Relaxed point defects in Hf3Sc4O12 (P-1)

Each is one defect in a periodic cell, named by the atoms that it adds and removes. Nearby atoms may have rearranged, and its site needn't be the most stable one. Unless it was free, the lattice is the bulk crystal's, which may come from another functional.

One O vacancy (Hf18O71Sc24, charge +2), loosely relaxed in r2SCAN:
113
Lattice="6.1869 7.2002 -5.9115 -8.2285 4.8422 5.935 3.1218 3.6637 11.8562" pbc="T T T"
O 5.339 7.264 -4.044
O 3.332 5.593 -3.342
O 4.055 9.025 -2.456
Hf 6.03 8.163 -2.383
Sc 1.85 5.561 -1.759
O 2.136 3.654 -1.053
O 1.089 9.742 -1.065
Sc 2.818 8.584 -0.796
O 3.244 6.564 -0.488
O -0.705 8.013 -0.385
O 5.691 8.081 -0.396
O 0.325 1.981 -0.336
Hf -1.021 6.025 0.016
Hf 5.175 6.053 0.022
O 3.804 10.018 0.422
O -1.262 3.983 0.497
O 0.94 5.565 0.504
O -0.162 11.639 0.667
Sc 1.186 3.497 0.867
Sc 0.113 9.563 0.866
Sc 6.315 9.458 1.002
O 1.896 8.408 1.131
Sc 2.277 6.499 1.798
O 4.422 6.195 1.915
O -1.777 6.31 1.893
Hf -3.012 9.694 2.302
Hf -1.976 3.582 2.363
Hf 3.136 9.689 2.354
O -3.805 4.431 2.517
O 2.335 4.464 2.541
O -0.985 9.029 2.547
O 5.186 8.957 2.544
O 1.3 10.523 2.606
O 0.145 2.879 2.737
O 0.755 6.431 3.4
O -3.133 7.948 3.487
O 3.052 7.896 3.451
Hf -1.129 7.229 3.639
O -0.221 12.633 3.628
Hf 5.09 7.155 3.665
Sc -5.297 4.412 4.038
O -1.336 4.763 3.956
O 3.868 10.701 4.036
O -2.328 10.799 3.998
Sc 0.818 4.532 4.067
Sc -0.175 10.421 4.174
Sc 6.002 10.393 4.159
O 0.136 8.517 4.849
O 6.311 8.48 4.854
Sc -4.308 7.374 5.106
Sc 1.917 7.368 5.113
O -3.975 5.286 5.399
O 2.218 5.289 5.365
O 1.223 11.229 5.471
O -1.681 6.816 5.597
O 4.458 6.843 5.594
Hf -2.056 4.822 5.907
Hf 3.16 10.809 5.968
O -0.009 4.203 6.233
O 2.805 8.844 6.341
O -3.406 8.91 6.285
O -1.115 10.415 6.417
O 5.096 10.378 6.445
Sc -0.798 8.346 6.765
Sc 5.37 8.313 6.799
O -0.054 13.274 6.899
O 0.951 7.147 7.024
O -5.225 7.221 7.039
Sc 1.234 5.248 7.727
Sc 0.239 11.334 7.725
O 3.361 4.932 7.848
O -2.772 5.009 7.828
Sc -4.936 5.337 7.785
Sc 6.326 11.286 7.819
O 2.391 11.057 7.865
Hf -4.013 8.549 8.226
Hf 2.172 8.455 8.268
O 4.2 7.746 8.433
O -1.976 7.829 8.413
O 0.318 9.293 8.424
O 1.292 3.218 8.465
O -0.249 5.225 9.264
O -1.253 11.277 9.296
O 0.993 12.799 9.333
O 2.038 6.69 9.38
O -4.108 6.765 9.351
O 4.87 11.272 9.367
Hf -2.081 6.044 9.514
Hf 4.066 5.996 9.569
Hf 3.016 12.09 9.55
O -3.317 9.593 9.934
Sc -1.159 9.24 9.992
O 2.832 9.468 9.953
O -0.875 7.317 10.759
Sc 0.909 6.166 11.043
Sc -0.122 12.192 11.01
Sc -4.979 6.04 11.078
O 1.195 4.131 11.272
O 0.169 10.12 11.309
O -2.812 5.664 11.446
Hf 1.073 15.681 11.825
Hf -4.066 9.692 11.86
O -4.409 7.704 12.186
O 0.798 13.679 12.227
O -2.143 9.224 12.399
Sc -1.826 7.178 12.674
O -0.08 5.985 12.95
O -1.068 12.043 12.954
Sc -0.781 10.15 13.681
Hf -5.037 7.384 14.129
O -3.006 6.652 14.313
O -2.278 10.105 15.249
O -4.325 8.365 15.861

One Sc vacancy (Hf18O72Sc23, charge -3), loosely relaxed in r2SCAN:
113
Lattice="6.1869 7.2002 -5.9115 -8.2285 4.8422 5.935 3.1218 3.6637 11.8562" pbc="T T T"
O 5.465 7.45 -3.98
O 3.405 5.62 -3.394
O 4.054 9.12 -2.455
Hf 6.129 8.514 -2.334
Sc 1.822 5.579 -1.647
O 2.26 3.673 -1.223
O 1.114 9.661 -1.063
Sc 2.905 8.553 -0.832
O 3.289 6.523 -0.534
O 5.567 8.041 -0.396
O -0.809 8.074 -0.371
Hf 0.003 0.015 0.009
Hf -1.01 6.012 0.005
O 0.939 5.854 0.368
O 3.823 10.031 0.38
O -0.128 11.571 0.631
Sc 6.393 9.541 0.847
Sc 0.195 9.506 0.872
O 1.997 8.391 1.121
Sc 2.268 6.42 1.772
O -1.785 6.13 1.922
O 4.459 6.253 1.899
Hf -1.903 3.707 2.267
Hf 3.206 9.674 2.323
Hf -3.008 9.61 2.355
O -3.833 4.401 2.535
O -0.966 8.902 2.478
O 5.24 8.97 2.498
O 0.021 3.049 2.581
O 1.328 10.427 2.593
O 2.478 4.539 2.682
O 0.786 6.445 3.368
O -0.262 12.464 3.447
O -3.129 7.829 3.46
O 3.081 7.92 3.479
Hf -1.119 7.12 3.658
Hf 5.086 7.17 3.66
Sc 0.916 4.393 3.974
O -1.29 4.805 4.023
O -2.305 10.61 4.023
O 3.909 10.698 4.033
Sc -5.322 4.354 4.071
Sc -0.179 10.402 4.125
Sc 6.049 10.394 4.085
O 0.078 8.493 4.838
O 1.194 2.555 4.862
O 6.304 8.505 4.862
Sc -4.343 7.361 5.148
Sc 1.862 7.358 5.084
O -3.977 5.234 5.36
O 1.202 11.338 5.377
O 2.174 5.318 5.488
O 7.314 11.217 5.486
O -1.732 6.836 5.615
O 4.482 6.838 5.615
Hf -2.06 4.84 5.944
Hf 4.137 4.837 5.944
Hf -3.031 10.895 5.933
Hf 3.123 10.861 5.93
O 2.71 8.88 6.247
O -3.356 8.903 6.303
O -1.089 10.428 6.439
O -0.15 4.378 6.545
O 5.007 10.391 6.552
Sc -0.871 8.361 6.769
Sc 5.398 8.366 6.808
O 0.901 7.214 7.002
O -0.073 13.207 7.04
O -5.008 7.114 7.058
Sc 1.269 5.317 7.728
Sc -4.954 5.293 7.821
O 2.337 10.989 7.843
Sc 0.201 11.324 7.8
Sc 6.426 11.303 7.793
O -2.797 4.972 7.875
O 3.428 4.966 7.904
Hf -4.04 8.468 8.213
Hf 2.138 8.559 8.202
O -1.989 7.787 8.435
O 4.153 7.89 8.39
O 1.349 3.255 8.46
O 0.259 9.291 8.466
O -0.203 5.237 9.348
O 2.014 6.801 9.285
O -1.262 11.284 9.343
O -4.114 6.725 9.447
O 4.906 11.255 9.363
O 1.003 12.717 9.355
Hf -2.076 6.022 9.573
Hf 4.089 6.154 9.558
Hf 3.028 12.003 9.571
O 2.783 9.587 9.92
O -3.305 9.584 9.964
Sc -1.19 9.229 10.061
O -0.882 7.329 10.761
Sc 1.028 6.118 11.021
Sc -5.326 6.189 11.031
Sc -0.104 12.198 11.061
O 3.209 5.598 11.254
O 0.134 10.162 11.345
O -2.681 5.646 11.505
O -4.439 7.689 12.228
O 1.649 7.743 12.172
O 0.676 13.725 12.293
O -2.155 9.186 12.403
Sc -1.764 7.127 12.689
O -0.003 5.995 12.938
O -1.109 11.988 12.982
Sc -0.823 10.095 13.712
Hf -5.017 7.312 14.172
O -2.984 6.545 14.296
O -2.342 10.023 15.251
O -4.33 8.105 15.934

One Sc vacancy (Hf18O72Sc23, charge -2, atomic moments summing to 0.8 μB), loosely relaxed in r2SCAN:
113
Lattice="6.1869 7.2002 -5.9115 -8.2285 4.8422 5.935 3.1218 3.6637 11.8562" pbc="T T T"
O 5.464 7.448 -3.979
O 3.401 5.614 -3.381
O 4.057 9.125 -2.457
Hf 6.132 8.513 -2.33
Sc 1.835 5.6 -1.702
O 2.242 3.661 -1.182
O 1.121 9.67 -1.065
Sc 2.915 8.558 -0.833
O 3.28 6.518 -0.536
O 5.557 8.041 -0.396
O -0.768 8.052 -0.361
Hf 0.002 0.01 0.017
O 0.959 5.806 0.362
O 3.823 10.033 0.387
O -0.125 11.577 0.621
Sc 6.392 9.537 0.848
Sc 0.199 9.511 0.873
O 1.992 8.378 1.115
Sc 2.293 6.433 1.804
O -1.781 6.128 1.916
O 4.458 6.244 1.901
Hf -1.905 3.71 2.277
Hf 3.204 9.676 2.325
Hf -3 9.61 2.351
O -3.837 4.412 2.54
O -0.966 8.901 2.477
O 5.237 8.97 2.502
O 0.021 3.057 2.591
O 1.325 10.429 2.588
O 2.468 4.533 2.677
O 0.786 6.442 3.366
O -0.261 12.46 3.447
O -3.131 7.833 3.456
O 3.077 7.913 3.471
Hf -1.115 7.124 3.655
Hf 5.089 7.177 3.657
Sc 0.895 4.392 4
O -1.294 4.81 4.024
O -2.309 10.608 4.023
O 3.904 10.703 4.031
Sc -5.325 4.36 4.076
Sc -0.182 10.402 4.132
Sc 6.046 10.396 4.087
O 0.081 8.49 4.837
O 1.193 2.548 4.865
O 6.304 8.507 4.862
Sc 1.866 7.358 5.086
Sc -4.293 7.34 5.165
O -3.977 5.239 5.363
O 1.201 11.333 5.386
O 2.181 5.317 5.47
O 7.316 11.224 5.485
O -1.746 6.841 5.611
O 4.484 6.836 5.609
Hf -2.058 4.841 5.948
Hf -3.031 10.896 5.929
Hf 3.124 10.861 5.934
O -3.359 8.903 6.305
O 2.734 8.871 6.26
O -1.091 10.426 6.437
O -0.143 4.38 6.523
O 5.014 10.389 6.548
Sc -0.866 8.358 6.764
Sc 5.391 8.361 6.803
O 0.906 7.213 6.999
O -0.072 13.206 7.045
O -5.027 7.127 7.052
Sc 1.256 5.315 7.729
Sc -4.96 5.289 7.826
O 2.341 10.988 7.846
Sc 0.205 11.322 7.794
Sc 6.432 11.309 7.783
O -2.801 4.974 7.874
O 3.415 4.97 7.893
Hf -4.032 8.467 8.217
Hf 2.139 8.558 8.203
O -1.988 7.787 8.433
O 4.174 7.871 8.424
O 1.345 3.257 8.458
O 0.264 9.287 8.464
O -0.207 5.236 9.343
O 2.007 6.797 9.284
O -1.264 11.28 9.342
O -4.118 6.723 9.438
O 4.911 11.262 9.356
O 1.009 12.72 9.369
Hf 4.045 6.108 9.546
Hf -2.082 6.018 9.574
Hf 3.033 12.012 9.567
O 2.797 9.585 9.921
Sc -1.194 9.223 10.047
O -3.314 9.572 9.958
O -0.878 7.329 10.762
Sc 1.01 6.12 11.019
Sc -5.322 6.188 11.034
Sc -0.124 12.206 11.055
O 3.199 5.611 11.267
O 0.134 10.162 11.337
O -2.684 5.647 11.506
Hf 2.078 9.675 11.847
Hf -4.091 9.676 11.87
O -4.437 7.688 12.233
O 1.671 7.739 12.171
O 0.688 13.721 12.284
O -2.156 9.194 12.404
Sc -1.773 7.134 12.691
O -0.004 6.006 12.939
O -1.108 11.995 12.979
Sc -0.823 10.101 13.713
Hf -5.021 7.311 14.174
O -2.987 6.554 14.303
O -2.337 10.063 15.259
O -4.335 8.15 15.925

One Hf vacancy (Hf17O72Sc24, charge -4), loosely relaxed in r2SCAN:
113
Lattice="6.1869 7.2002 -5.9115 -8.2285 4.8422 5.935 3.1218 3.6637 11.8562" pbc="T T T"
O 5.246 7.025 -4.093
O 3.288 5.509 -3.313
O 3.902 9.143 -2.513
Sc 1.852 5.521 -1.767
O 2.15 3.613 -1.09
O 1.157 9.744 -1.07
Sc 3.152 8.499 -0.771
O 3.217 6.396 -0.491
O -0.585 7.962 -0.386
O 0.334 1.979 -0.312
O 5.246 8.047 -0.113
Hf 5.186 6.08 -0.036
Hf -2.056 12.02 0.072
O 3.735 10.128 0.423
O 0.92 5.525 0.514
O -0.107 11.61 0.605
Sc 6.363 9.507 0.744
Sc 0.206 9.532 0.829
Sc 1.254 3.472 0.895
O 2.007 8.348 1.098
Sc 2.269 6.452 1.821
O -1.758 6.239 1.89
O 4.414 6.111 1.957
Hf -1.96 3.587 2.337
Hf 3.176 9.671 2.329
Hf -2.981 9.779 2.276
O 0.026 3.277 2.424
O 2.376 4.452 2.546
O -0.968 8.964 2.457
O 5.22 8.996 2.527
O 1.322 10.415 2.557
O 0.762 6.44 3.386
O -3.142 7.87 3.43
O 3.067 7.887 3.455
O -0.092 12.412 3.52
Hf -1.112 7.227 3.611
Hf 5.109 7.208 3.611
Sc 0.789 4.334 4.045
O -1.38 4.749 4.025
O 3.851 10.693 4.035
Sc -5.287 4.405 4.053
Sc 6.029 10.411 4.06
O -2.316 10.47 4.084
Sc -0.205 10.492 4.14
O 0.126 8.531 4.837
O 6.333 8.533 4.841
O 1.299 2.679 5
Sc -4.272 7.391 5.096
Sc 1.862 7.363 5.079
O -3.98 5.35 5.323
O 2.211 5.351 5.416
O 4.54 6.83 5.555
O -1.715 6.886 5.576
O 1.193 11.288 5.569
Hf 4.139 4.839 5.912
Hf -2.084 4.896 5.941
Hf 3.16 10.864 5.976
O 2.807 8.847 6.309
O -3.387 8.873 6.313
O -0.17 4.419 6.477
O -1.119 10.437 6.482
O 5.097 10.39 6.506
Sc -0.831 8.386 6.748
Sc 5.377 8.339 6.795
O 0.93 7.191 7.019
O -5.195 7.197 7.053
O -0.067 13.222 7.055
Sc 1.225 5.273 7.717
Sc 0.312 11.326 7.705
O 3.379 4.939 7.838
O -2.853 5.063 7.869
Sc -5.025 5.312 7.894
O 2.456 11.019 7.909
Sc 6.41 11.306 7.925
Hf 2.183 8.444 8.238
Hf -3.992 8.557 8.23
O 1.322 3.263 8.424
O 4.179 7.692 8.385
O -1.96 7.825 8.407
O 0.332 9.291 8.446
O -0.287 5.257 9.291
O -1.252 11.292 9.305
O 2.026 6.664 9.353
O -4.117 6.818 9.436
O 4.903 11.203 9.419
O 1.061 12.776 9.369
Hf 4.051 5.946 9.58
Hf -2.141 6.055 9.552
Hf 3.119 12.107 9.59
Sc -1.165 9.266 10.016
O 2.835 9.373 9.954
O -3.299 9.532 9.957
O -0.912 7.366 10.746
Sc -5.416 6.216 10.986
Sc 0.839 6.155 11.013
Sc -0.131 12.223 10.997
O 1.249 4.122 11.157
O 0.19 10.182 11.284
O -2.658 5.635 11.493
Hf 2.101 9.641 11.856
O 0.895 13.634 12.145
O -4.317 7.669 12.249
O 1.628 7.695 12.165
O -2.128 9.276 12.368
Sc -1.838 7.2 12.672
O -0.1 5.947 12.898
O -1.043 12.077 12.924
Sc -0.776 10.171 13.697
Hf -5.026 7.361 14.146
O -2.974 6.65 14.343
O -0.719 8.132 14.328
O -2.304 10.099 15.205
O -4.33 8.383 15.871

One Hf vacancy (Hf17O72Sc24, charge -3, atomic moments summing to 0.8 μB), relaxed in r2SCAN:
113
Lattice="6.1869 7.2002 -5.9115 -8.2285 4.8422 5.935 3.1218 3.6637 11.8562" pbc="T T T"
Hf 6.17 7.181 -5.859
O 5.247 7.025 -4.086
O 3.285 5.514 -3.305
O 3.894 9.145 -2.508
O 1.774 7.547 -2.427
Sc 1.848 5.524 -1.758
O 2.145 3.613 -1.087
O 1.156 9.75 -1.069
Sc 3.097 8.521 -0.779
O 3.203 6.422 -0.467
O -0.6 7.968 -0.393
O 0.312 1.987 -0.313
O 5.28 8.055 -0.138
Hf 5.182 6.084 -0.037
O 3.724 10.124 0.434
O 0.913 5.532 0.513
O -0.111 11.624 0.619
Sc 0.185 9.544 0.832
Sc 6.347 9.451 0.79
Sc 1.243 3.48 0.887
O 1.977 8.37 1.115
Sc 2.278 6.466 1.796
O -1.755 6.26 1.885
O 4.42 6.13 1.95
Hf -1.963 3.584 2.341
Hf 3.157 9.682 2.343
Hf -2.989 9.78 2.278
O 0.036 3.264 2.456
O -3.833 4.469 2.474
O 2.374 4.473 2.532
O -0.969 8.982 2.471
O 5.212 8.99 2.519
O 1.311 10.456 2.58
O 0.76 6.445 3.386
O -3.142 7.872 3.436
O 3.064 7.892 3.455
Hf -1.121 7.238 3.611
Hf 5.102 7.196 3.618
O -0.089 12.471 3.573
Sc 0.773 4.402 4.005
O -1.378 4.77 4.008
O 3.86 10.689 4.044
Sc -5.283 4.414 4.05
Sc 6.027 10.405 4.074
O -2.32 10.475 4.086
Sc -0.222 10.483 4.16
O 0.133 8.536 4.838
O 6.317 8.52 4.841
O 1.352 2.595 4.884
Sc -4.273 7.392 5.097
Sc 1.872 7.354 5.079
O -3.976 5.344 5.348
O 2.203 5.302 5.391
O 4.5 6.834 5.56
O -1.703 6.878 5.581
O 1.206 11.264 5.557
Hf 4.144 4.841 5.913
Hf -2.072 4.884 5.936
Hf 3.173 10.849 5.984
O 2.803 8.846 6.318
O -3.388 8.876 6.313
O -0.125 4.341 6.402
O -1.114 10.44 6.471
O 5.1 10.388 6.505
Sc -0.825 8.385 6.749
Sc 5.373 8.334 6.801
O 0.933 7.168 7.008
O -0.055 13.221 7.033
O -5.205 7.205 7.054
Sc 1.219 5.253 7.714
Sc 0.299 11.323 7.726
O 3.372 4.933 7.837
O -2.833 5.066 7.862
Sc -5.006 5.332 7.872
O 2.449 11.039 7.907
Sc 6.409 11.301 7.931
Hf 2.181 8.425 8.243
Hf -3.996 8.564 8.23
O 1.313 3.247 8.428
O 4.179 7.685 8.388
O -1.955 7.836 8.41
O 0.336 9.287 8.441
O -0.283 5.244 9.273
O 2.025 6.65 9.346
O -1.251 11.29 9.304
O -4.097 6.818 9.416
O 1.051 12.788 9.369
Hf -2.122 6.064 9.541
Hf 4.053 5.943 9.582
Hf 3.108 12.118 9.584
Sc -1.162 9.261 10.013
O 2.832 9.369 9.95
O -3.296 9.549 9.953
O -0.902 7.354 10.747
Sc -5.24 6.13 11.034
Sc 0.86 6.149 11.016
Sc -0.132 12.225 11
O 1.244 4.117 11.168
O 0.178 10.179 11.297
O -2.722 5.652 11.478
Hf 2.096 9.646 11.853
O -4.365 7.684 12.241
O 1.649 7.689 12.183
O 0.894 13.638 12.15
O -2.135 9.259 12.369
Sc -1.817 7.189 12.676
O -0.101 5.942 12.897
O -1.05 12.079 12.926
Sc -0.773 10.173 13.688
Hf -5.029 7.375 14.16
O -2.979 6.663 14.334
O -2.297 10.1 15.211
O -4.325 8.392 15.876

One interstitial O atom (Hf18O73Sc24, charge -2), loosely relaxed in r2SCAN:
115
Lattice="6.1869 7.2002 -5.9115 -8.2285 4.8422 5.935 3.1218 3.6637 11.8562" pbc="T T T"
O 5.3 7.127 -3.819
O 3.31 5.523 -3.333
Sc 1.872 5.517 -1.746
O 1.252 9.666 -1.107
O 2.197 3.6 -1.046
Sc 3.028 8.546 -0.832
O 3.235 6.474 -0.46
O 5.515 8.038 -0.474
O -0.633 8.021 -0.371
Hf -0.997 6.013 -0.002
Hf 0.106 0.139 0.202
O 3.878 10.065 0.378
O 0.036 11.462 0.39
O 0.923 5.509 0.506
Sc 6.351 9.545 0.788
Sc 1.338 3.297 0.895
Sc 0.26 9.481 0.857
O 2.055 8.397 1.113
O 1.089 1.327 1.631
Sc 2.294 6.44 1.753
O -1.778 6.136 1.912
O 4.439 6.233 1.947
Hf -2.026 3.79 2.292
Hf -2.985 9.718 2.32
Hf 3.203 9.783 2.326
O -0.023 3.295 2.526
O 2.402 4.404 2.504
O -0.942 8.914 2.461
O 5.235 9.027 2.49
O 1.293 10.474 2.594
O 0.813 6.468 3.342
Hf 0.028 1.391 3.429
O -2.045 1.976 3.403
O -3.105 7.849 3.4
O 3.097 8.015 3.502
Hf -1.105 7.159 3.635
Hf 5.106 7.268 3.625
O -0.271 12.334 3.746
O -1.311 4.861 4.038
Sc 0.845 4.48 4.093
O -2.3 10.411 4.124
O 3.901 10.765 4.069
Sc -5.352 4.396 4.159
Sc -0.183 10.353 4.211
Sc 6.075 10.445 4.17
O 1.183 2.567 4.785
O 0.117 8.459 4.871
O 6.323 8.546 4.861
Sc -4.181 7.367 5.084
Sc 1.915 7.392 5.081
O -3.899 5.31 5.25
O 2.242 5.356 5.359
O 1.206 11.262 5.549
O 4.522 6.836 5.564
O -1.763 6.893 5.602
Hf -3.013 10.91 5.939
Hf -2.069 4.889 5.962
Hf 3.141 10.853 5.995
O -3.321 8.922 6.339
O 2.804 8.856 6.335
O -0.083 4.413 6.424
O -1.091 10.437 6.507
O 5.071 10.382 6.51
Sc 5.371 8.33 6.813
Sc -0.846 8.363 6.794
O -4.966 7.173 6.985
O 0.93 7.199 7.008
O -0.091 13.249 7.069
O 3.365 4.976 7.832
Sc 1.216 5.315 7.778
Sc 0.254 11.338 7.804
Sc 6.398 11.293 7.806
O -2.813 4.934 7.874
Sc -5.234 5.339 7.897
O 2.416 11.041 7.914
Hf -3.949 8.489 8.237
Hf 2.156 8.48 8.254
O -1.971 7.726 8.425
O 4.183 7.75 8.429
O 1.312 3.291 8.491
O 0.305 9.289 8.494
O 1.984 6.721 9.308
O -0.244 5.246 9.365
O -4.18 6.704 9.42
O 4.952 11.235 9.372
O -1.261 11.303 9.351
O 1.045 12.799 9.403
Hf 4.048 5.987 9.542
Hf -2.147 5.972 9.582
Hf 3.109 12.087 9.579
O -3.305 9.491 9.953
O 2.86 9.472 9.951
Sc -1.17 9.248 10.102
O -0.942 7.32 10.78
Sc -0.114 12.267 11.049
Sc -5.284 6.137 11.113
Sc 0.922 6.16 11.052
O 0.194 10.209 11.318
O 1.215 4.114 11.448
O 3.224 5.803 11.373
O -2.783 5.663 11.533
Hf -4.082 9.686 11.839
O 1.576 7.757 12.185
O -4.406 7.7 12.282
O -2.126 9.256 12.345
O 0.786 13.783 12.255
Sc -1.851 7.185 12.698
O -1.064 12.059 12.943
O -0.104 6.008 12.976
Sc -0.811 10.162 13.702
Hf -5.04 7.402 14.225
O -3.014 6.669 14.391
O -0.775 8.138 14.366
O -2.305 10.099 15.227
O -4.38 8.461 15.941

One interstitial O atom (Hf18O73Sc24, charge -1, atomic moments summing to 0.9 μB), loosely relaxed in r2SCAN:
115
Lattice="6.1869 7.2002 -5.9115 -8.2285 4.8422 5.935 3.1218 3.6637 11.8562" pbc="T T T"
O 5.28 7.144 -3.819
O 3.298 5.53 -3.349
Sc 1.877 5.529 -1.77
O 1.241 9.666 -1.11
O 2.197 3.625 -1.05
Sc 2.999 8.541 -0.838
O 3.251 6.473 -0.49
O 5.535 8.035 -0.474
O 0.199 2.11 -0.359
O -0.642 8.018 -0.384
O 3.87 10.056 0.389
O 0.023 11.455 0.388
O 0.927 5.512 0.526
Sc 0.255 9.466 0.848
Sc 6.361 9.529 0.819
Sc 1.362 3.414 0.905
O 2.042 8.374 1.096
Sc 2.295 6.459 1.794
O -1.778 6.128 1.913
O 4.438 6.178 1.937
Hf -2.032 3.798 2.284
Hf -3.001 9.71 2.324
Hf 3.212 9.726 2.327
O -0.024 3.267 2.514
O 2.398 4.421 2.534
O -3.896 4.479 2.54
O -0.936 8.913 2.465
O 5.235 8.97 2.484
O 1.319 10.458 2.544
O -2.07 1.987 3.412
O 0.806 6.455 3.364
O -3.103 7.854 3.409
Hf -0.048 1.404 3.472
O 3.082 7.949 3.472
Hf -1.102 7.153 3.638
Hf 5.103 7.216 3.638
O -0.259 12.355 3.561
O -1.319 4.84 4.041
O 3.889 10.724 4.048
Sc 0.851 4.472 4.102
Sc -0.172 10.333 4.14
O -2.283 10.432 4.105
Sc -5.357 4.401 4.18
Sc 6.054 10.425 4.19
O 1.18 2.546 4.776
O 0.131 8.472 4.867
O 6.309 8.519 4.865
Sc -4.185 7.38 5.093
Sc 1.926 7.375 5.106
O -3.937 5.316 5.36
O 2.232 5.334 5.379
O 1.195 11.319 5.42
O -1.738 6.879 5.602
O 4.469 6.853 5.577
Hf 4.147 4.854 5.928
Hf -3.005 10.903 5.927
Hf -2.047 4.878 5.964
Hf 3.113 10.861 5.963
Hf -8.147 4.932 6.139
O -3.283 8.913 6.323
O 2.765 8.873 6.345
O -0.084 4.393 6.448
O 5.054 10.383 6.475
O -1.076 10.452 6.499
Sc 5.361 8.324 6.809
Sc -0.836 8.38 6.786
O -4.989 7.236 6.992
O 0.935 7.177 7.036
O -0.071 13.26 7.052
O -7.109 6.11 7.636
Sc -5.045 5.319 7.759
Sc 1.212 5.295 7.807
Sc 6.375 11.294 7.783
Sc 0.243 11.354 7.81
O -2.814 4.977 7.874
O 3.369 4.95 7.856
O 2.392 11.091 7.878
Hf -3.929 8.548 8.239
Hf 2.158 8.45 8.266
O 4.178 7.717 8.425
O -1.96 7.775 8.438
O 1.299 3.272 8.507
O 0.319 9.293 8.49
O -1.248 11.301 9.344
O -0.258 5.241 9.378
O 2.007 6.688 9.369
O -4.159 6.753 9.407
O 4.938 11.243 9.352
O 1.035 12.816 9.411
Hf -2.143 6.012 9.583
Hf 4.054 5.969 9.585
Hf 3.093 12.097 9.563
O 2.862 9.471 9.942
O -3.292 9.557 9.965
Sc -1.154 9.255 10.084
O -0.935 7.336 10.788
Sc -5.287 6.194 11.069
Sc 0.873 6.167 11.068
Sc -0.117 12.256 11.05
O 0.194 10.202 11.319
O 1.214 4.121 11.445
O -2.755 5.664 11.521
Hf 2.12 9.679 11.845
O 1.591 7.751 12.179
O -4.394 7.699 12.263
O 0.78 13.76 12.265
O -2.135 9.262 12.373
Sc -1.87 7.195 12.708
O -1.075 12.05 12.949
O -0.118 6.02 12.982
Sc -0.816 10.16 13.716
Hf -5.042 7.412 14.217
O -3.024 6.691 14.399
O -2.296 10.097 15.264
O -4.392 8.474 15.955

One interstitial Sc atom (Hf18O72Sc25, charge +3), loosely relaxed in r2SCAN:
115
Lattice="6.1869 7.2002 -5.9115 -8.2285 4.8422 5.935 3.1218 3.6637 11.8562" pbc="T T T"
O 5.347 7.221 -4.032
O 3.334 5.607 -3.409
O 4.086 9.026 -2.477
Hf 5.929 8.115 -2.283
Sc 1.897 5.591 -1.873
O 2.109 3.683 -1.086
O 1.165 9.662 -1.076
Sc 2.893 8.523 -0.802
O 3.261 6.476 -0.592
O -0.7 8.025 -0.364
O 5.495 8.019 -0.304
Hf 5.163 6.021 0.012
Hf -1.026 6.068 0.042
O 3.746 10.061 0.411
O -0.108 11.529 0.41
Sc 0.92 3.568 0.607
O 0.908 5.602 0.601
Sc 0.196 9.484 0.808
Sc 6.445 9.478 0.871
O 1.962 8.301 1.127
O 4.386 6.076 1.936
Sc 2.2 6.442 1.95
O -1.755 6.203 1.972
Hf -1.984 3.609 2.328
Hf 3.206 9.589 2.326
Hf -3.018 9.722 2.272
O 0.113 2.726 2.392
O -3.816 4.419 2.545
O 5.231 8.918 2.472
O -0.976 9.04 2.491
O 1.355 10.473 2.458
O 2.387 4.405 2.743
Sc 2.066 2.421 2.966
O -0.288 12.477 3.224
O 0.745 6.413 3.498
O 3.075 7.847 3.465
O -3.132 7.968 3.481
Hf -1.106 7.298 3.626
Hf 5.117 7.162 3.678
O -1.314 4.545 4.034
Sc -0.102 10.442 4.007
O 3.855 10.683 3.982
O -2.29 10.806 4.019
Sc -5.354 4.36 4.11
Sc 6.001 10.4 4.081
Sc 0.752 4.53 4.431
O 1.238 2.502 4.819
O 6.298 8.505 4.838
O 0.137 8.583 4.828
Sc -4.345 7.407 5.082
Sc 1.901 7.404 5.146
O 1.192 11.278 5.358
O -4.002 5.323 5.455
O -1.647 6.821 5.539
O 2.207 5.36 5.553
O 4.486 6.849 5.604
Hf -2.044 4.841 5.93
Hf 3.127 10.816 5.913
Hf 9.265 10.835 5.892
O -3.394 8.864 6.257
O 2.804 8.858 6.317
O -0.087 4.363 6.413
O 5.051 10.405 6.419
O -1.162 10.408 6.546
Sc 5.363 8.344 6.766
Sc -0.797 8.361 6.756
O -5.327 7.189 7.049
O 0.933 7.225 7.03
O -0.008 13.201 7.038
Sc -4.837 5.158 7.441
Sc 6.342 11.3 7.725
O -2.771 5.13 7.83
Sc 1.268 5.325 7.753
O 2.361 11.004 7.838
Sc 0.202 11.293 7.826
O 3.395 4.99 7.867
Hf -3.832 8.766 8.234
Hf 2.177 8.532 8.264
O 1.313 3.259 8.433
O 4.197 7.795 8.411
O -1.989 7.853 8.429
O 0.309 9.278 8.511
O -0.27 5.265 9.32
O 4.911 11.269 9.299
O 2.026 6.747 9.35
O -1.236 11.276 9.362
O 1.025 12.752 9.396
Hf 4.068 6.022 9.5
Hf -2.104 6.071 9.537
O -4.202 6.946 9.463
Hf 3.044 12.019 9.546
O 2.861 9.536 9.974
O -3.249 9.656 9.986
Sc -1.121 9.248 10.084
O -0.912 7.33 10.79
Sc 0.89 6.159 11
Sc -0.143 12.205 11.041
O 1.163 4.104 11.286
Sc -5.008 6.112 11.253
O 3.354 5.64 11.391
O 0.172 10.143 11.389
O -2.837 5.67 11.453
Hf -4.042 9.712 11.916
O 0.74 13.697 12.203
O -4.319 7.706 12.324
O 1.87 7.676 12.268
O -2.127 9.245 12.434
Sc -1.855 7.188 12.718
O -0.055 6.017 12.93
O -1.076 12.043 12.97
Sc -0.778 10.148 13.727
Hf -5.032 7.329 14.218
O -2.991 6.6 14.367
O -2.278 10.088 15.287
O -4.357 8.346 15.858
